Crystal record: Fr8Hg2As3P (Pm)

Fr8Hg2As3P was modelled from Fr4CdP2 (R-3m; itself a constructed crystal) by replacing Cd by Hg, then replacing 75% of the P by As in an ordered pattern.

How was it computed?
HSE06: hybrid DFT, gave the structure
r2SCAN: meta-GGA DFT, relaxed for itself
PET-MAD-S 1.6: machine-learned potential, relaxed for itself

Computing times, on virtual CPUs of a shared AMD EPYC server
Method | k-points | One run
HSE06 | 4×3×3 | 2.4 min on 8 CPUs
r2SCAN | 4×3×3 | 4.5 min on 2 CPUs
r2SCAN+D4+SOC | 4×3×3 | 2.5 min on 6 CPUs
PET-MAD-S 1.6 | n/a | under 1 s on 1 CPU
One run is the wall time to compute the 14-atom cell from scratch, at fixed geometry with those k-points, plus any analysis of its bands, orbitals and charges, which differs between methods.

Spin-orbit coupling is left out of the properties listed below, though the crystal holds Hg. The formation energy's elemental references include orthorhombic P.

What does the calculation predict?
Method | Band gap (eV) | Formation energy (eV/atom) | Volume per atom (Å³) | Bulk modulus (GPa)
HSE06 | 0.73 | −0.398 | 50.06 | n/a
r2SCAN | 0.50 | −0.495 | 49.54 | n/a
PET-MAD-S 1.6 | n/a | −0.459 | 47.41 | 15

In HSE06 the gap is indirect.

What is known of its stability?
At 0 K, PET-MAD-S 1.6 finds no imaginary vibration in a supercell of 28 atoms.

Where are the atoms?
The crystal is monoclinic (Pm). Its primitive cell in POSCAR format:
Fr8Hg2As3P
1.0
3.2127 -5.5646 0
-3.2107 -1.8537 -9.8
9.6374 5.5642 -0.0024
P As Hg Fr
1 3 2 8
Direct
0 0.7484 0.9167
0.5 0.7468 0.4151
0 0.2487 0.0828
0.5 0.2568 0.5857
0 0.9932 0.998
0.5 0.0017 0.5003
0 0.3816 0.7936
0.5 0.376 0.2921
0 0.6227 0.2043
0.5 0.6272 0.7123
0.5 0.8531 0.1159
0 0.8525 0.6194
0.5 0.1457 0.8817
0 0.1455 0.382